Relaxed structures from a DFT study of Te on S's site in free-standing monolayer GaS

They can include metastable forms and reference structures, such as a clean host or a free molecule. Learned potentials proposed many of the starting structures, and made any amorphous part.

A slab (Ga72S71Te, charge -2), relaxed in rev-vdW-DF2:
144
Lattice="21.6599 0 0 -10.83 18.7581 0 0 0 21" pbc="T T F"
S 3.759 1.934 7.515
S 1.75 5.415 7.516
S 7.289 2.058 7.709
S 5.401 5.203 7.705
S 9.04 5.207 7.729
S 3.623 8.411 7.709
S 7.224 8.352 7.729
S 10.878 2.079 7.759
S 14.494 2.087 7.811
S 12.657 5.21 7.782
S 16.269 5.209 7.817
S -3.602 8.33 7.81
S 10.841 8.343 7.763
S 14.451 8.337 7.796
S -0.026 8.38 7.786
S -5.409 11.467 7.805
S -1.807 11.48 7.791
S 1.81 11.5 7.766
S 5.434 11.508 7.759
S 9.035 11.483 7.782
S 12.64 11.473 7.797
S -7.223 14.6 7.811
S -3.597 14.58 7.791
S 0.018 14.6 7.788
S 3.638 14.62 7.798
S 7.249 14.635 7.812
S 10.841 14.611 7.818
S -5.391 17.671 7.786
S -1.771 17.702 7.766
S 1.845 17.725 7.798
S 5.467 17.746 7.85
S -1.794 5.157 7.938
S -9.066 17.752 7.938
S 18.154 2.112 7.976
S 0.152 2.172 7.968
S 9.101 17.792 7.976
Ga 5.371 3.067 8.748
Ga 3.537 6.247 8.747
Ga 7.237 0.002 8.837
Ga 9.039 3.113 8.824
Ga 7.196 6.239 8.792
Ga 10.825 6.246 8.843
Ga 1.815 9.393 8.837
Ga 5.411 9.399 8.824
Ga 9.018 9.378 8.843
Ga 10.849 0.003 8.862
Ga 14.474 0.011 8.912
Ga 3.652 0.057 8.859
Ga 12.665 3.12 8.871
Ga 16.289 3.136 8.942
Ga -3.593 6.249 8.936
Ga 14.459 6.246 8.889
Ga 0.071 6.26 8.859
Ga -5.401 9.376 8.892
Ga -1.8 9.397 8.895
Ga 12.638 9.381 8.873
Ga -7.216 12.518 8.892
Ga -3.598 12.512 8.892
Ga 0.008 12.514 8.875
Ga 3.622 12.521 8.862
Ga 7.23 12.535 8.871
Ga 10.834 12.525 8.889
Ga -9.02 15.649 8.937
Ga -5.397 15.627 8.895
Ga -1.794 15.635 8.875
Ga 1.823 15.642 8.883
Ga 5.441 15.656 8.913
Ga 9.055 15.666 8.942
Ga 18.087 0.022 9.017
Ga 2.257 3.387 8.953
Ga 0.067 0.175 9.13
Ga -1.619 3.097 9.13
Ga 5.308 3.09 11.209
Ga 3.525 6.177 11.208
Ga 7.187 6.233 11.247
Ga 7.22 0.013 11.299
Ga 10.823 0.004 11.323
Ga 3.622 0.062 11.335
Ga 8.997 3.115 11.281
Ga 12.614 3.12 11.328
Ga 0.06 6.232 11.336
Ga 10.809 6.244 11.302
Ga 14.441 6.249 11.349
Ga 1.817 9.373 11.299
Ga 5.392 9.361 11.282
Ga 9.007 9.365 11.302
Ga 12.628 9.375 11.331
Ga 0.005 12.504 11.335
Ga 3.61 12.498 11.323
Ga 7.204 12.491 11.329
Ga 10.827 12.508 11.349
Ga -1.803 15.637 11.335
Ga 1.805 15.632 11.342
Ga 14.435 0.001 11.374
Ga 1.542 2.974 11.398
Ga 16.209 3.125 11.391
Ga -3.614 6.264 11.386
Ga -5.41 9.382 11.351
Ga -1.801 9.383 11.351
Ga -7.215 12.508 11.351
Ga -3.601 12.511 11.35
Ga -9.017 15.622 11.387
Ga -5.41 15.633 11.351
Ga 5.413 15.628 11.374
Ga 9.006 15.601 11.392
Ga 7.208 18.751 11.471
Ga -0.011 0.078 11.631
Ga -1.742 3.078 11.631
S 5.381 5.191 12.284
S 7.201 2.098 12.351
S 10.803 2.09 12.404
S 8.997 5.208 12.367
S 12.61 5.213 12.41
S 3.613 8.313 12.35
S 7.204 8.313 12.367
S 10.814 8.328 12.4
S 14.429 8.342 12.431
S 0.014 8.359 12.406
S 5.406 11.437 12.405
S 9.015 11.44 12.411
S -5.411 11.466 12.44
S -1.797 11.475 12.441
S 1.811 11.461 12.41
S 12.634 11.451 12.431
S -3.595 14.59 12.441
S 0 14.59 12.427
S 3.597 14.573 12.435
S -5.389 17.716 12.406
S -1.805 17.722 12.41
S 1.784 17.713 12.435
S 3.645 2.085 12.456
S 14.381 2.086 12.461
S 17.926 2.083 12.543
S 1.825 5.24 12.456
S 16.222 5.225 12.475
S -1.802 5.297 12.475
S -3.618 8.365 12.462
S 7.192 14.538 12.462
S -7.2 14.568 12.462
S 10.831 14.562 12.476
S 8.962 17.609 12.543
S -8.949 17.675 12.474
S 5.367 17.689 12.501
Te -0.248 1.941 13.485

A slab (Ga128S127Te, charge -2), relaxed in r2SCAN+rVV10:
256
Lattice="28.617 0 0 -14.3085 24.783 0 0 0 21" pbc="T T F"
S 3.616 2.027 7.834
S 7.227 2.039 7.792
S 1.776 5.216 7.835
S 5.408 5.187 7.834
S 3.591 8.339 7.791
S 10.763 2.058 7.868
S 14.325 2.061 7.881
S 17.891 2.061 7.9
S 21.459 2.059 7.924
S 8.971 5.158 7.855
S 12.538 5.162 7.869
S 16.109 5.161 7.889
S 19.682 5.159 7.91
S 23.256 5.154 7.927
S -3.572 8.25 7.913
S -0.005 8.261 7.917
S 7.164 8.288 7.855
S 10.741 8.266 7.867
S 14.317 8.263 7.88
S 17.893 8.26 7.893
S 21.469 8.255 7.907
S -5.364 11.355 7.897
S -1.791 11.361 7.894
S 1.783 11.375 7.884
S 5.376 11.39 7.869
S 8.951 11.375 7.869
S 12.526 11.366 7.88
S 16.102 11.362 7.888
S 19.678 11.358 7.894
S -7.153 14.457 7.894
S -3.577 14.458 7.893
S -0.002 14.464 7.888
S 3.577 14.472 7.881
S 7.158 14.474 7.881
S 10.736 14.468 7.889
S 14.311 14.464 7.893
S 17.887 14.46 7.894
S -8.943 17.559 7.9
S -5.365 17.554 7.893
S -1.787 17.555 7.89
S 1.79 17.56 7.891
S 5.367 17.563 7.896
S 8.942 17.561 7.9
S 12.52 17.564 7.91
S 16.095 17.562 7.907
S -7.153 20.649 7.894
S -3.571 20.647 7.888
S -10.739 20.662 7.913
S 0.005 20.651 7.891
S 3.581 20.655 7.9
S 7.156 20.657 7.919
S 10.724 20.653 7.925
S 14.303 20.66 7.927
S -8.945 23.746 7.917
S -5.355 23.737 7.884
S -1.776 23.743 7.881
S 1.797 23.747 7.896
S 5.371 23.75 7.919
S 8.945 23.752 7.947
S -0.002 2.064 7.966
S 25.043 2.072 8.011
S -1.785 5.127 7.995
S 12.527 23.749 8.011
S -12.55 23.771 7.995
Ga 7.156 0.035 8.942
Ga 10.733 -0.001 8.947
Ga 5.371 3.103 8.912
Ga 8.935 3.078 8.924
Ga 12.528 3.095 8.948
Ga 3.585 6.201 8.911
Ga 7.164 6.202 8.913
Ga 10.734 6.189 8.936
Ga 1.819 9.278 8.942
Ga 5.345 9.297 8.924
Ga 8.939 9.299 8.936
Ga 12.518 9.293 8.947
Ga 3.577 12.393 8.947
Ga 7.155 12.4 8.948
Ga 14.31 -0.001 8.96
Ga 17.888 0 8.979
Ga 21.469 0.002 9.006
Ga 25.05 0.006 9.045
Ga 3.571 0.061 8.995
Ga 16.101 3.095 8.964
Ga 19.678 3.092 8.986
Ga 23.252 3.092 9.019
Ga -3.56 6.178 9.009
Ga 0.05 6.16 8.996
Ga 14.312 6.193 8.953
Ga 17.893 6.192 8.97
Ga 21.479 6.186 8.989
Ga -5.35 9.284 8.977
Ga -1.774 9.287 8.979
Ga 16.101 9.293 8.959
Ga 19.683 9.29 8.971
Ga -7.147 12.39 8.967
Ga -3.571 12.387 8.968
Ga 0.003 12.39 8.962
Ga 10.73 12.396 8.953
Ga 14.31 12.395 8.959
Ga 17.89 12.394 8.964
Ga -8.941 15.496 8.967
Ga -5.363 15.491 8.966
Ga -1.786 15.489 8.965
Ga 1.789 15.49 8.96
Ga 5.366 15.492 8.96
Ga 8.942 15.494 8.964
Ga 12.521 15.498 8.97
Ga 16.099 15.499 8.97
Ga -10.732 18.606 8.977
Ga -7.151 18.597 8.97
Ga -3.576 18.589 8.965
Ga 0 18.587 8.965
Ga 3.577 18.589 8.97
Ga 7.155 18.59 8.979
Ga 10.728 18.594 8.986
Ga 14.308 18.606 8.989
Ga -12.527 21.709 9.009
Ga -8.942 21.7 8.979
Ga -5.366 21.689 8.962
Ga -1.788 21.685 8.96
Ga 1.79 21.685 8.97
Ga 5.367 21.686 8.986
Ga 8.947 21.69 9.006
Ga 12.516 21.689 9.02
Ga 0.005 0.134 9.079
Ga -1.67 3.035 9.079
Ga 2.651 3.595 9.389
Ga 5.315 3.107 11.324
Ga 3.561 6.146 11.323
Ga 7.15 6.193 11.346
Ga 3.583 0.039 11.436
Ga 7.157 0.04 11.388
Ga 10.728 0.004 11.384
Ga 14.301 0 11.397
Ga 17.875 -0.001 11.416
Ga 8.915 3.082 11.367
Ga 12.513 3.097 11.382
Ga 16.085 3.096 11.401
Ga 19.653 3.094 11.422
Ga 23.202 3.098 11.448
Ga -3.586 6.215 11.439
Ga 0.038 6.181 11.437
Ga 10.723 6.189 11.371
Ga 14.302 6.193 11.389
Ga 17.882 6.195 11.406
Ga 21.465 6.195 11.426
Ga -5.36 9.3 11.414
Ga -1.778 9.295 11.414
Ga 1.825 9.276 11.388
Ga 5.338 9.278 11.367
Ga 8.933 9.29 11.371
Ga 12.512 9.289 11.384
Ga 16.095 9.292 11.396
Ga 19.677 9.294 11.407
Ga -7.15 12.394 11.403
Ga -3.571 12.392 11.405
Ga 0.006 12.388 11.397
Ga 3.579 12.387 11.385
Ga 7.15 12.386 11.382
Ga 10.726 12.387 11.389
Ga 14.306 12.39 11.396
Ga 17.887 12.392 11.401
Ga -8.938 15.491 11.403
Ga -5.362 15.492 11.403
Ga -1.785 15.489 11.401
Ga 1.789 15.486 11.397
Ga 5.362 15.483 11.397
Ga 8.935 15.48 11.401
Ga 12.518 15.487 11.406
Ga 16.098 15.491 11.406
Ga -10.723 18.589 11.414
Ga -7.148 18.594 11.407
Ga -3.576 18.59 11.401
Ga -0.002 18.586 11.402
Ga 3.572 18.583 11.406
Ga 7.148 18.579 11.416
Ga 10.718 18.571 11.422
Ga 14.309 18.59 11.426
Ga 12.496 21.642 11.449
Ga -12.508 21.667 11.439
Ga -8.936 21.693 11.414
Ga -5.366 21.692 11.397
Ga -1.792 21.687 11.397
Ga 1.783 21.683 11.406
Ga 5.356 21.68 11.423
Ga 8.934 21.676 11.445
Ga 7.142 24.78 11.445
Ga 1.705 3.049 11.534
Ga 26.8 3.094 11.538
Ga 10.714 24.773 11.48
Ga 14.29 24.761 11.538
S 10.736 2.069 12.447
S 5.381 5.171 12.407
S 8.946 5.161 12.432
S 7.154 8.265 12.432
S 10.728 8.259 12.449
S 5.371 11.361 12.448
S 3.655 2.059 12.549
S 7.181 2.069 12.484
S 14.3 2.065 12.47
S 17.858 2.064 12.49
S 21.406 2.061 12.523
S 24.932 2.06 12.549
S -1.814 5.227 12.521
S 1.823 5.233 12.549
S 12.517 5.164 12.457
S 16.088 5.165 12.472
S 19.658 5.167 12.49
S 23.231 5.176 12.521
S -3.586 8.294 12.504
S 0.012 8.292 12.473
S 3.595 8.281 12.483
S 14.304 8.262 12.463
S 17.88 8.265 12.476
S 21.457 8.272 12.488
S -5.368 11.372 12.482
S -1.786 11.375 12.483
S 1.795 11.367 12.458
S 8.942 11.356 12.457
S 12.518 11.355 12.463
S 16.096 11.358 12.47
S 19.673 11.363 12.477
S 7.15 14.449 12.47
S 10.728 14.448 12.472
S 14.309 14.45 12.476
S -7.151 14.458 12.478
S -3.575 14.463 12.478
S 0.002 14.462 12.474
S 3.576 14.456 12.468
S 17.889 14.454 12.477
S -8.931 17.546 12.483
S 5.355 17.545 12.48
S 8.928 17.532 12.49
S 12.515 17.539 12.49
S 16.104 17.543 12.488
S -5.36 17.554 12.478
S -1.788 17.555 12.476
S 1.784 17.552 12.476
S -10.707 20.628 12.505
S -7.139 20.647 12.483
S -0.005 20.65 12.476
S 3.563 20.644 12.487
S 7.132 20.635 12.501
S 10.699 20.606 12.524
S 14.309 20.628 12.521
S -3.573 20.651 12.474
S -12.478 23.696 12.521
S -8.911 23.745 12.473
S -1.789 23.75 12.468
S 1.775 23.746 12.48
S 5.339 23.74 12.501
S 8.902 23.727 12.535
S 12.461 23.66 12.549
S -5.356 23.751 12.458
Te -0.12 1.996 13.209
